Relaxed structures from a DFT study of interstitial H at the Si core of the basal 90° Shockley partial in SiC (P63mc)

They can include metastable forms and reference structures, such as a clean host or a free molecule. Learned potentials proposed many of the starting structures, and made any amorphous part.

The defect in the dipole's cell (C448HSi448, net moment 1 μB), relaxed in r2SCAN:
897
Lattice="19.5527 -20.1928 -1.5565 17.7566 20.1928 1.5522 0 0 12.3107" pbc="T T T"
Si 8.974 -2.387 -0.185
C 8.89 -5.505 -0.064
C 17.588 -17.965 -0.011
Si 19.377 -17.341 -0.007
C 19.458 -15.448 -0.01
Si 15.941 -14.795 -0.011
Si 21.246 -14.823 -0.011
C 15.97 -12.906 -0.012
C 21.284 -12.92 -0.013
Si 14.206 -12.276 -0.013
Si 19.513 -12.287 -0.012
Si 24.853 -12.308 -0.02
C 14.204 -10.403 -0.014
C 19.52 -10.396 -0.011
C 24.866 -10.396 -0.015
Si 12.428 -9.792 -0.016
Si 17.742 -9.766 -0.011
Si 23.084 -9.754 -0.012
Si 28.433 -9.758 -0.017
C 12.411 -7.918 -0.02
C 17.719 -7.874 -0.011
C 23.076 -7.843 -0.009
C 28.442 -7.827 -0.011
Si 8.883 -7.354 -0.037
Si 14.17 -7.284 -0.013
Si 19.488 -7.241 -0.009
Si 24.858 -7.196 -0.008
Si 30.235 -7.202 -0.018
C 14.129 -5.407 -0.009
C 19.433 -5.351 -0.007
C 24.829 -5.284 -0.002
C 30.263 -5.284 -0.021
Si 10.644 -4.888 -0.02
Si 5.41 -4.813 -0.022
Si 15.873 -4.749 -0.006
Si 21.198 -4.706 -0.007
Si 32.088 -4.692 -0.011
Si 26.618 -4.61 0.026
C 10.652 -3.057 -0.009
C 5.493 -2.927 -0.019
C 15.771 -2.858 0.002
C 21.078 -2.812 -0.006
C 32.178 -2.791 -0.013
Si 13.987 -2.254 0.004
Si 3.793 -2.239 0.011
Si 19.259 -2.197 -0.002
Si 24.631 -2.115 0.015
Si 30.396 -2.111 -0.018
C 13.782 -0.366 0.028
C 19.04 -0.313 0.005
C 36.02 -0.304 -0.003
C 30.737 -0.229 -0.021
C 26.561 -2.671 0.079
C 4.058 -0.346 0.072
Si 5.934 0.243 0.123
Si 11.989 0.229 0.071
Si 27.16 0.537 0.324
Si 9.405 0.204 1.201
C 8.073 -3.028 1.362
Si 25.075 0.53 1.403
C 8.967 2.096 1.413
C 20.237 -17.98 1.535
C 22.122 -15.465 1.529
C 16.809 -15.433 1.527
Si 18.587 -14.808 1.527
Si 23.921 -14.85 1.522
C 13.326 -12.884 1.527
C 18.624 -12.912 1.527
C 23.954 -12.938 1.521
Si 16.857 -12.282 1.526
Si 22.179 -12.294 1.525
C 11.549 -10.412 1.524
C 16.859 -10.399 1.526
C 22.191 -10.393 1.527
C 27.54 -10.406 1.521
Si 9.772 -9.808 1.521
Si 15.084 -9.777 1.526
Si 20.408 -9.761 1.528
Si 25.761 -9.752 1.524
C 9.764 -7.944 1.509
C 15.062 -7.894 1.525
C 20.39 -7.862 1.53
C 25.763 -7.83 1.529
Si 11.529 -7.326 1.524
Si 16.823 -7.257 1.529
Si 22.166 -7.225 1.53
Si 27.549 -7.184 1.532
C 6.257 -5.457 1.515
C 11.508 -5.465 1.528
C 16.77 -5.372 1.532
C 22.117 -5.331 1.533
C 27.558 -5.263 1.541
Si 8.03 -4.878 1.456
Si 13.241 -4.788 1.529
Si 18.524 -4.726 1.533
Si 23.89 -4.675 1.535
Si 29.387 -4.653 1.533
C 2.892 -2.872 1.542
C 13.166 -2.897 1.542
C 18.408 -2.834 1.538
C 23.77 -2.782 1.54
C 29.461 -2.756 1.535
Si 6.374 -2.359 1.526
Si 11.395 -2.311 1.526
Si 16.607 -2.217 1.544
Si 21.932 -2.175 1.537
Si 33.13 -2.177 1.533
C 21.677 -0.294 1.541
C 33.394 -0.285 1.523
Si 19.882 0.328 1.546
Si 35.183 0.335 1.535
Si 29.947 0.394 1.532
C 19.719 2.22 1.544
C 24.909 2.383 1.547
Si 5.184 2.797 1.544
Si 10.751 2.758 1.515
Si 16.15 2.822 1.547
Si 21.463 2.865 1.541
Si 31.863 2.894 1.545
C 5.25 4.699 1.535
C 10.687 4.661 1.53
C 16.065 4.713 1.543
C 21.393 4.749 1.544
C 31.923 4.779 1.543
Si 7.057 5.309 1.508
Si 12.468 5.317 1.539
Si 17.836 5.355 1.543
Si 23.144 5.402 1.548
Si 28.424 5.455 1.544
C 7.078 7.232 1.526
C 12.443 7.228 1.54
C 17.796 7.251 1.543
C 23.117 7.281 1.544
C 28.425 7.319 1.54
Si 10.654 7.856 1.537
Si 16.012 7.87 1.543
Si 21.34 7.886 1.543
Si 26.65 7.914 1.543
C 10.658 9.775 1.541
C 16.006 9.765 1.543
C 21.328 9.764 1.541
C 26.643 9.775 1.535
Si 14.229 10.403 1.543
Si 19.558 10.395 1.543
Si 24.867 10.382 1.538
C 24.866 12.249 1.534
C 14.252 12.309 1.546
C 19.572 12.286 1.544
Si 16.042 12.929 1.546
Si 21.348 12.898 1.541
C 16.099 14.823 1.549
C 21.391 14.78 1.543
Si 17.895 15.449 1.549
Si 27.665 -2.086 1.592
C 11.154 -0.421 1.592
C 1.35 -0.317 1.553
C 16.385 -0.331 1.562
Si 3.156 0.303 1.568
Si 14.566 0.285 1.585
C 3.356 2.194 1.551
C 14.379 2.178 1.551
C 30.088 2.287 1.556
Si 26.66 2.987 1.588
C 26.664 4.844 1.565
C 18.01 17.345 1.556
Si 16.263 17.993 1.554
C 28.168 -0.233 1.693
C 6.746 -0.523 1.758
C 8.278 -0.527 2.471
Si 8.809 -2.358 2.905
Si 8.882 -7.341 3.044
C 8.879 -5.481 3.019
Si 10.618 -4.832 3.049
Si 24.679 -2.117 3.045
C 24.403 -0.236 3.007
C 30.828 -0.249 3.027
Si 7.942 2.72 2.971
C 7.954 4.643 3.026
C 17.579 -17.965 3.067
Si 19.371 -17.341 3.07
C 19.454 -15.448 3.067
Si 15.951 -14.782 3.067
Si 21.243 -14.822 3.066
C 15.977 -12.898 3.066
C 21.283 -12.92 3.064
Si 14.209 -12.278 3.067
Si 19.511 -12.287 3.066
Si 24.855 -12.31 3.058
C 14.206 -10.405 3.065
C 19.52 -10.396 3.067
C 24.867 -10.398 3.063
Si 12.431 -9.796 3.063
Si 17.741 -9.767 3.067
Si 23.084 -9.755 3.066
Si 28.433 -9.758 3.063
C 12.417 -7.928 3.058
C 17.719 -7.875 3.068
C 23.076 -7.844 3.068
C 28.442 -7.828 3.072
Si 14.172 -7.285 3.062
Si 19.488 -7.242 3.069
Si 24.859 -7.197 3.068
Si 30.235 -7.204 3.075
C 14.132 -5.408 3.064
C 19.433 -5.353 3.072
C 24.832 -5.287 3.069
C 30.265 -5.287 3.084
Si 5.411 -4.819 3.064
Si 15.872 -4.747 3.071
Si 21.197 -4.707 3.072
Si 32.091 -4.697 3.075
Si 26.622 -4.618 3.07
C 5.498 -2.941 3.073
C 10.575 -2.937 3.056
C 15.767 -2.854 3.079
C 21.077 -2.816 3.076
C 32.189 -2.802 3.081
C 26.573 -2.686 3.065
Si 3.788 -2.248 3.081
Si 13.977 -2.248 3.086
Si 19.26 -2.2 3.078
Si 30.418 -2.111 3.074
C 13.694 -0.366 3.141
C 3.975 -0.35 3.111
C 19.042 -0.315 3.08
C 36.016 -0.303 3.083
Si 5.768 0.24 3.146
Si 0.514 0.321 3.098
Si 17.242 0.311 3.09
Si 22.549 0.359 3.054
Si 32.574 0.36 3.061
C 6.07 2.132 3.067
C 11.66 2.12 3.086
C 17.067 2.204 3.083
C 22.351 2.246 3.081
C 32.715 2.254 3.078
C 27.528 2.377 3.133
Si 2.492 2.831 3.094
Si 13.45 2.783 3.09
Si 18.822 2.843 3.081
Si 24.069 2.927 3.098
Si 34.49 2.87 3.078
Si 29.278 2.999 3.088
C 13.375 4.682 3.08
C 18.738 4.73 3.081
C 24.029 4.8 3.097
C 29.3 4.85 3.079
Si 9.758 5.281 3.064
Si 15.155 5.336 3.082
Si 20.498 5.373 3.082
Si 25.78 5.445 3.098
Si 31.071 5.436 3.081
C 9.758 7.21 3.074
C 15.121 7.239 3.082
C 20.461 7.262 3.081
C 25.768 7.311 3.086
Si 7.978 7.865 3.069
Si 13.332 7.861 3.081
Si 18.682 7.878 3.081
Si 23.992 7.903 3.083
Si 29.31 7.917 3.08
C 13.332 9.768 3.083
C 18.672 9.765 3.081
C 23.983 9.769 3.078
Si 11.553 10.421 3.081
Si 16.898 10.399 3.082
Si 22.211 10.389 3.08
C 11.569 12.345 3.084
C 16.919 12.297 3.084
C 22.217 12.27 3.079
Si 18.701 12.917 3.084
Si 23.991 12.867 3.072
Si 13.368 12.95 3.084
C 13.416 14.85 3.087
C 18.756 14.807 3.087
Si 20.541 15.426 3.084
Si 15.227 15.465 3.088
C 15.338 17.362 3.091
Si 18.916 17.979 3.096
Si 11.818 0.219 3.187
Si 27.88 0.564 3.408
Si 8.34 0.213 4.293
C 8.058 -3.008 4.496
Si 29.97 0.539 4.478
C 8.796 2.082 4.503
C 20.234 -17.978 4.608
Si 22.04 -17.359 4.611
C 22.121 -15.464 4.604
C 16.806 -15.435 4.606
Si 18.585 -14.809 4.607
Si 23.92 -14.848 4.597
C 13.323 -12.89 4.605
C 18.623 -12.913 4.606
C 23.954 -12.937 4.597
Si 16.857 -12.282 4.606
Si 22.179 -12.294 4.602
C 11.549 -10.412 4.602
C 16.859 -10.398 4.606
C 22.191 -10.394 4.604
C 27.539 -10.408 4.599
Si 9.773 -9.81 4.596
Si 15.083 -9.776 4.604
Si 20.409 -9.76 4.605
Si 25.76 -9.752 4.602
C 9.765 -7.946 4.583
C 15.061 -7.892 4.604
C 20.392 -7.86 4.607
C 25.761 -7.829 4.607
Si 11.528 -7.324 4.588
Si 16.822 -7.257 4.606
Si 22.169 -7.222 4.607
Si 27.544 -7.177 4.61
C 6.258 -5.463 4.597
C 11.507 -5.459 4.582
C 16.769 -5.372 4.609
C 22.125 -5.325 4.609
C 27.535 -5.243 4.62
Si 8.021 -4.869 4.555
Si 13.247 -4.799 4.603
Si 18.523 -4.727 4.611
Si 23.903 -4.666 4.608
Si 29.34 -4.603 4.609
C 2.895 -2.866 4.622
C 13.18 -2.919 4.613
C 18.406 -2.835 4.614
C 23.81 -2.763 4.603
C 29.341 -2.628 4.606
Si 11.414 -2.365 4.626
Si 6.378 -2.299 4.609
Si 16.607 -2.218 4.618
Si 21.949 -2.171 4.607
Si 33.134 -2.175 4.612
C 1.366 -0.318 4.645
C 16.398 -0.332 4.625
C 21.702 -0.291 4.592
C 33.37 -0.283 4.613
Si 14.591 0.286 4.641
Si 19.893 0.327 4.608
Si 35.167 0.337 4.621
Si 25.114 0.387 4.61
C 3.371 2.189 4.635
C 14.394 2.18 4.623
C 19.718 2.22 4.618
C 24.957 2.285 4.629
C 30.143 2.39 4.617
Si 10.682 2.685 4.599
Si 5.204 2.783 4.628
Si 16.158 2.825 4.621
Si 21.462 2.863 4.62
Si 31.894 2.936 4.617
C 10.654 4.621 4.61
C 5.257 4.688 4.615
C 16.069 4.714 4.62
C 21.391 4.749 4.62
C 26.661 4.837 4.639
C 31.942 4.808 4.618
Si 7.064 5.296 4.588
Si 12.451 5.297 4.616
Si 17.838 5.356 4.62
Si 23.139 5.414 4.624
Si 28.425 5.449 4.627
C 7.081 7.224 4.604
C 12.435 7.217 4.618
C 17.798 7.252 4.62
C 23.113 7.29 4.621
C 28.425 7.316 4.621
Si 10.652 7.856 4.614
Si 16.013 7.87 4.62
Si 21.338 7.889 4.62
Si 26.65 7.915 4.621
C 10.657 9.775 4.618
C 16.007 9.765 4.621
C 21.327 9.766 4.619
C 26.643 9.775 4.613
Si 14.23 10.405 4.621
Si 19.557 10.396 4.621
Si 24.868 10.384 4.615
C 14.252 12.311 4.623
C 19.571 12.286 4.622
C 24.867 12.254 4.611
Si 16.042 12.929 4.624
Si 21.347 12.897 4.62
C 16.099 14.824 4.627
C 21.39 14.778 4.621
Si 17.895 15.45 4.627
C 18.01 17.348 4.634
Si 16.261 17.993 4.633
Si 27.381 -2.066 4.657
C 6.595 -0.403 4.688
Si 3.185 0.298 4.669
Si 26.666 2.977 4.658
C 11.023 -0.535 4.836
C 26.893 -0.236 4.751
C 9.482 -0.555 5.513
Si 8.974 -2.387 5.97
C 17.582 -17.966 6.143
Si 19.374 -17.342 6.147
C 19.456 -15.449 6.145
Si 15.94 -14.796 6.144
Si 21.245 -14.823 6.144
C 15.97 -12.906 6.144
C 21.284 -12.921 6.142
Si 14.205 -12.277 6.144
Si 19.513 -12.288 6.143
Si 24.853 -12.308 6.135
C 14.204 -10.404 6.143
C 19.52 -10.396 6.144
C 24.865 -10.397 6.141
Si 12.428 -9.792 6.14
Si 17.742 -9.766 6.144
Si 23.084 -9.755 6.143
Si 28.433 -9.758 6.139
C 12.411 -7.918 6.135
C 17.719 -7.874 6.145
C 23.075 -7.844 6.146
C 28.442 -7.829 6.145
Si 8.883 -7.355 6.119
Si 14.17 -7.284 6.143
Si 19.488 -7.241 6.146
Si 24.857 -7.197 6.146
Si 30.235 -7.204 6.138
C 8.89 -5.505 6.092
C 14.129 -5.407 6.146
C 19.434 -5.352 6.148
C 30.262 -5.286 6.135
Si 10.644 -4.888 6.136
Si 5.41 -4.813 6.134
Si 15.873 -4.749 6.149
Si 21.199 -4.706 6.147
Si 32.083 -4.689 6.144
C 10.652 -3.057 6.146
C 5.493 -2.927 6.136
C 21.08 -2.812 6.144
C 32.167 -2.783 6.14
Si 30.38 -2.103 6.129
C 24.264 -0.255 6.144
C 30.653 -0.214 6.09
Si 22.505 0.349 6.147
Si 32.501 0.371 6.127
C 11.687 2.121 6.142
Si 7.953 2.724 6.09
C 7.958 4.646 6.125
Si 9.759 5.284 6.144
Si 7.978 7.865 6.146
C 24.828 -5.287 6.151
Si 26.617 -4.619 6.179
C 15.771 -2.858 6.157
C 26.563 -2.687 6.23
Si 13.986 -2.254 6.159
Si 3.793 -2.239 6.166
Si 19.261 -2.198 6.15
Si 24.641 -2.11 6.173
C 13.781 -0.367 6.183
C 4.059 -0.346 6.228
C 19.045 -0.314 6.151
C 36.015 -0.304 6.154
Si 11.989 0.229 6.226
Si 0.504 0.322 6.17
Si 17.234 0.31 6.165
C 6.101 2.141 6.184
C 17.063 2.204 6.162
C 22.345 2.245 6.155
C 32.702 2.256 6.155
C 27.516 2.367 6.207
Si 13.463 2.795 6.153
Si 18.821 2.841 6.159
Si 24.065 2.929 6.156
Si 34.485 2.868 6.158
Si 29.271 2.952 6.167
C 13.38 4.689 6.155
C 18.738 4.729 6.159
C 24.026 4.801 6.155
C 29.295 4.823 6.165
Si 15.158 5.339 6.157
Si 20.498 5.372 6.159
Si 25.778 5.449 6.169
Si 31.065 5.425 6.158
C 9.759 7.212 6.152
C 15.122 7.241 6.158
C 20.461 7.261 6.159
C 25.767 7.314 6.161
Si 13.333 7.86 6.156
Si 18.682 7.878 6.159
Si 23.991 7.904 6.16
Si 29.31 7.919 6.158
C 13.333 9.766 6.158
C 18.671 9.765 6.16
C 23.982 9.77 6.155
Si 11.555 10.416 6.158
Si 16.898 10.399 6.16
Si 22.21 10.39 6.157
C 11.575 12.334 6.163
C 16.919 12.297 6.162
C 22.217 12.269 6.157
Si 13.37 12.949 6.164
Si 18.701 12.918 6.162
Si 23.991 12.864 6.152
C 13.42 14.848 6.168
C 18.756 14.808 6.165
Si 20.542 15.429 6.163
Si 15.228 15.465 6.167
C 15.34 17.363 6.171
Si 18.918 17.979 6.176
Si 5.935 0.243 6.278
Si 27.191 0.544 6.446
Si 9.405 0.204 7.357
C 8.073 -3.029 7.518
Si 8.03 -4.878 7.612
C 8.967 2.096 7.568
C 20.235 -17.98 7.689
C 22.121 -15.465 7.684
C 16.808 -15.433 7.683
Si 18.586 -14.808 7.683
Si 23.921 -14.85 7.677
C 13.324 -12.889 7.683
C 18.623 -12.913 7.682
C 23.954 -12.938 7.676
Si 16.856 -12.282 7.682
Si 22.179 -12.294 7.681
C 11.549 -10.413 7.681
C 16.859 -10.399 7.682
C 22.191 -10.394 7.682
C 27.54 -10.406 7.677
Si 9.772 -9.809 7.677
Si 15.084 -9.778 7.682
Si 20.408 -9.762 7.683
Si 25.76 -9.752 7.68
C 9.764 -7.944 7.665
C 15.062 -7.895 7.68
C 20.39 -7.862 7.685
C 25.762 -7.83 7.684
Si 11.529 -7.326 7.68
Si 16.823 -7.257 7.684
Si 22.166 -7.225 7.685
Si 27.548 -7.185 7.688
C 6.257 -5.457 7.67
C 11.508 -5.465 7.684
C 16.771 -5.372 7.687
C 22.115 -5.332 7.687
C 27.556 -5.264 7.698
Si 13.241 -4.788 7.684
Si 18.525 -4.726 7.688
Si 23.888 -4.677 7.687
Si 29.385 -4.653 7.689
C 2.892 -2.872 7.697
C 13.166 -2.897 7.697
C 18.409 -2.833 7.69
C 23.766 -2.787 7.688
C 29.457 -2.754 7.69
Si 6.374 -2.359 7.681
Si 11.395 -2.311 7.681
Si 16.607 -2.217 7.697
Si 21.93 -2.174 7.688
Si 33.12 -2.175 7.685
Si 27.657 -2.101 7.733
C 11.154 -0.421 7.747
C 1.35 -0.317 7.707
C 16.386 -0.331 7.714
C 21.669 -0.294 7.682
C 33.362 -0.282 7.661
Si 3.156 0.303 7.723
Si 14.566 0.284 7.738
Si 19.88 0.327 7.692
Si 35.166 0.336 7.683
Si 29.926 0.404 7.691
Si 25.13 0.535 7.651
C 3.356 2.194 7.707
C 14.379 2.178 7.705
C 19.718 2.221 7.697
C 30.086 2.289 7.704
C 24.913 2.391 7.707
Si 5.184 2.797 7.699
Si 10.751 2.758 7.67
Si 16.15 2.822 7.701
Si 21.463 2.863 7.695
Si 31.861 2.894 7.697
Si 26.653 3.02 7.73
C 5.25 4.698 7.691
C 10.687 4.661 7.686
C 16.065 4.713 7.697
C 21.393 4.749 7.699
C 31.922 4.779 7.697
C 26.662 4.864 7.715
Si 7.057 5.309 7.663
Si 12.468 5.317 7.694
Si 17.836 5.355 7.697
Si 23.144 5.403 7.702
Si 28.428 5.456 7.702
C 7.078 7.232 7.681
C 12.443 7.228 7.696
C 17.796 7.251 7.698
C 23.117 7.282 7.699
C 28.427 7.32 7.697
Si 10.654 7.856 7.693
Si 16.012 7.87 7.698
Si 21.34 7.886 7.698
Si 26.65 7.913 7.7
C 10.658 9.775 7.697
C 16.006 9.765 7.699
C 21.328 9.765 7.697
C 26.644 9.775 7.691
Si 14.229 10.403 7.699
Si 19.558 10.395 7.698
Si 24.867 10.382 7.694
C 24.866 12.249 7.689
C 14.252 12.31 7.702
C 19.572 12.286 7.7
Si 16.041 12.929 7.702
Si 21.348 12.898 7.697
C 16.098 14.824 7.705
C 21.391 14.78 7.698
Si 17.894 15.449 7.705
C 18.008 17.346 7.712
Si 16.26 17.994 7.709
C 28.18 -0.248 7.81
C 6.747 -0.523 7.914
C 8.278 -0.527 8.627
Si 8.809 -2.358 9.061
Si 7.942 2.72 9.127
C 17.58 -17.964 9.222
Si 19.372 -17.341 9.225
C 19.455 -15.448 9.223
Si 15.951 -14.784 9.223
Si 21.243 -14.822 9.221
C 15.976 -12.899 9.222
C 21.283 -12.92 9.22
Si 14.207 -12.28 9.222
Si 19.512 -12.287 9.221
Si 24.855 -12.31 9.213
C 14.206 -10.407 9.221
C 19.52 -10.396 9.222
C 24.867 -10.397 9.219
Si 12.431 -9.797 9.218
Si 17.741 -9.767 9.222
Si 23.084 -9.755 9.221
Si 28.433 -9.757 9.219
C 12.417 -7.928 9.214
C 17.718 -7.875 9.223
C 23.076 -7.844 9.223
C 28.442 -7.827 9.228
Si 8.883 -7.342 9.199
Si 14.172 -7.285 9.218
Si 19.487 -7.242 9.224
Si 24.858 -7.197 9.223
Si 30.235 -7.202 9.231
C 8.879 -5.481 9.175
C 14.132 -5.408 9.219
C 19.432 -5.353 9.227
C 24.829 -5.287 9.224
C 30.263 -5.284 9.241
Si 5.411 -4.819 9.22
Si 10.618 -4.832 9.204
Si 15.872 -4.747 9.226
Si 21.197 -4.708 9.226
Si 32.089 -4.694 9.231
Si 26.617 -4.614 9.224
C 5.498 -2.941 9.228
C 10.575 -2.938 9.211
C 15.768 -2.854 9.234
C 21.074 -2.816 9.228
C 32.182 -2.797 9.237
C 26.561 -2.677 9.215
Si 3.788 -2.248 9.236
Si 13.978 -2.248 9.241
Si 19.258 -2.198 9.231
Si 24.647 -2.12 9.203
Si 30.408 -2.106 9.234
C 19.035 -0.315 9.229
C 24.299 -0.261 9.179
C 36.009 -0.303 9.231
C 30.804 -0.235 9.193
Si 0.51 0.321 9.249
Si 17.239 0.311 9.242
Si 22.505 0.35 9.21
Si 32.571 0.363 9.209
Si 27.303 0.567 9.24
C 6.07 2.132 9.222
C 11.66 2.12 9.241
C 17.065 2.204 9.238
C 22.343 2.243 9.237
C 32.714 2.256 9.232
Si 2.491 2.831 9.248
Si 13.451 2.783 9.245
Si 18.819 2.843 9.234
Si 34.49 2.871 9.233
Si 29.277 2.966 9.242
C 7.954 4.643 9.181
C 13.375 4.682 9.236
C 18.737 4.73 9.236
C 29.298 4.829 9.238
Si 9.759 5.281 9.22
Si 15.155 5.335 9.237
Si 20.497 5.373 9.236
Si 31.066 5.428 9.236
C 9.758 7.21 9.23
C 15.121 7.239 9.237
C 20.461 7.262 9.236
C 25.767 7.311 9.242
Si 7.978 7.865 9.224
Si 13.332 7.861 9.237
Si 18.682 7.878 9.236
Si 23.991 7.903 9.238
Si 29.31 7.916 9.236
C 13.331 9.768 9.238
C 18.672 9.765 9.237
C 23.983 9.769 9.233
Si 11.553 10.421 9.236
Si 16.898 10.399 9.238
Si 22.211 10.389 9.235
C 11.569 12.346 9.24
C 16.92 12.297 9.24
C 22.217 12.27 9.235
Si 18.701 12.917 9.239
Si 23.991 12.867 9.228
Si 13.367 12.952 9.24
C 18.756 14.807 9.242
C 13.413 14.853 9.242
Si 20.541 15.427 9.24
Si 15.224 15.467 9.243
C 15.331 17.366 9.246
C 13.696 -0.366 9.296
C 3.976 -0.35 9.266
Si 5.768 0.24 9.301
Si 11.819 0.22 9.342
C 27.522 2.393 9.274
Si 24.062 2.927 9.252
C 24.025 4.8 9.252
Si 25.777 5.445 9.255
Si 18.915 17.979 9.251
Si 8.34 0.213 10.448
H 28.708 0.25 10.563
C 9.765 -7.947 10.738
Si 11.528 -7.324 10.743
C 11.507 -5.459 10.737
Si 8.021 -4.869 10.711
C 8.058 -3.008 10.651
C 21.659 -0.294 10.75
Si 30.114 0.527 10.723
C 8.796 2.082 10.658
Si 7.064 5.296 10.743
C 20.235 -17.978 10.763
Si 22.041 -17.358 10.766
C 22.121 -15.463 10.759
C 16.808 -15.434 10.762
Si 18.587 -14.809 10.763
Si 23.921 -14.848 10.752
C 13.322 -12.893 10.761
C 18.624 -12.913 10.761
C 23.954 -12.937 10.752
Si 16.857 -12.282 10.762
Si 22.179 -12.294 10.758
C 11.549 -10.413 10.756
C 16.859 -10.399 10.761
C 22.191 -10.393 10.76
C 27.539 -10.407 10.754
Si 9.773 -9.81 10.751
Si 15.084 -9.776 10.759
Si 20.409 -9.761 10.761
Si 25.761 -9.751 10.758
C 15.061 -7.892 10.759
C 20.391 -7.86 10.762
C 25.761 -7.826 10.763
Si 16.822 -7.257 10.761
Si 22.168 -7.223 10.763
Si 27.544 -7.173 10.766
C 6.258 -5.463 10.752
C 16.77 -5.372 10.765
C 22.122 -5.326 10.765
C 27.534 -5.234 10.776
Si 13.247 -4.799 10.759
Si 18.524 -4.726 10.766
Si 23.899 -4.67 10.765
Si 29.339 -4.595 10.766
C 2.894 -2.866 10.777
C 13.181 -2.919 10.769
C 18.407 -2.834 10.77
C 23.797 -2.772 10.763
C 29.339 -2.614 10.767
Si 11.415 -2.365 10.781
Si 6.378 -2.299 10.764
Si 16.608 -2.217 10.773
Si 21.937 -2.171 10.763
Si 33.136 -2.176 10.767
Si 27.363 -2.045 10.808
C 6.595 -0.403 10.843
C 1.365 -0.317 10.797
C 16.399 -0.331 10.781
C 33.374 -0.282 10.765
Si 3.184 0.298 10.823
Si 14.591 0.287 10.796
Si 19.871 0.327 10.765
Si 35.171 0.337 10.773
Si 25.044 0.372 10.756
C 3.37 2.189 10.79
C 14.394 2.18 10.779
C 19.711 2.22 10.774
C 24.944 2.278 10.782
C 30.145 2.37 10.778
Si 10.682 2.685 10.754
Si 5.204 2.783 10.783
Si 16.157 2.825 10.777
Si 21.454 2.864 10.772
Si 31.9 2.936 10.775
Si 26.659 2.966 10.817
C 10.654 4.621 10.765
C 5.257 4.688 10.77
C 16.069 4.714 10.775
C 21.389 4.75 10.775
C 26.658 4.828 10.795
C 31.94 4.804 10.775
Si 12.451 5.297 10.771
Si 17.838 5.356 10.775
Si 23.136 5.415 10.779
Si 28.423 5.439 10.782
C 7.08 7.224 10.759
C 12.435 7.217 10.773
C 17.798 7.252 10.775
C 23.112 7.289 10.777
C 28.425 7.309 10.776
Si 10.652 7.856 10.769
Si 16.013 7.87 10.775
Si 21.337 7.889 10.776
Si 26.65 7.911 10.778
C 10.657 9.775 10.774
C 16.007 9.765 10.776
C 21.327 9.766 10.774
C 26.643 9.772 10.769
Si 14.23 10.405 10.776
Si 19.557 10.396 10.776
Si 24.868 10.383 10.771
C 14.252 12.312 10.778
C 19.572 12.286 10.777
C 24.867 12.253 10.766
Si 16.042 12.93 10.778
Si 21.347 12.897 10.775
C 16.098 14.825 10.781
C 21.39 14.778 10.777
Si 17.895 15.45 10.782
C 18.008 17.349 10.788
Si 16.258 17.994 10.786
C 26.827 -0.227 10.892
C 11.024 -0.535 10.991
C 9.482 -0.555 11.668
Si 7.953 2.724 12.246
C 24.202 -0.265 12.278
Si 0.507 0.322 12.324
Si 17.232 0.311 12.325
Si 22.464 0.35 12.294
Si 32.552 0.366 12.309
C 6.1 2.141 12.339
C 11.687 2.121 12.297
C 17.062 2.204 12.319
C 22.337 2.246 12.308
C 32.71 2.255 12.314
Si 13.463 2.795 12.309
Si 18.819 2.841 12.316
Si 24.058 2.931 12.307
Si 29.266 2.94 12.33
Si 34.491 2.869 12.316
C 7.958 4.646 12.281
C 13.38 4.689 12.311
C 18.737 4.729 12.315
C 24.024 4.8 12.311
C 29.293 4.813 12.32
Si 9.759 5.284 12.299
Si 15.158 5.339 12.312
Si 20.497 5.372 12.315
Si 25.779 5.439 12.329
Si 31.062 5.422 12.315
C 9.759 7.212 12.307
C 15.122 7.241 12.313
C 20.461 7.261 12.315
C 25.768 7.307 12.318
Si 7.978 7.865 12.301
Si 13.333 7.86 12.311
Si 18.682 7.877 12.315
Si 23.992 7.901 12.315
Si 29.309 7.917 12.312
C 13.333 9.766 12.313
C 18.671 9.765 12.315
C 23.983 9.768 12.311
Si 11.555 10.416 12.313
Si 16.898 10.399 12.315
Si 22.211 10.389 12.313
C 11.575 12.334 12.318
C 16.919 12.297 12.317
C 22.217 12.269 12.312
Si 13.37 12.949 12.318
Si 18.701 12.918 12.317
Si 23.991 12.864 12.307
C 13.421 14.848 12.322
C 18.756 14.808 12.319
Si 20.541 15.429 12.318
Si 15.229 15.465 12.322
C 15.341 17.363 12.325
Si 18.917 17.979 12.33
C 27.512 2.352 12.362
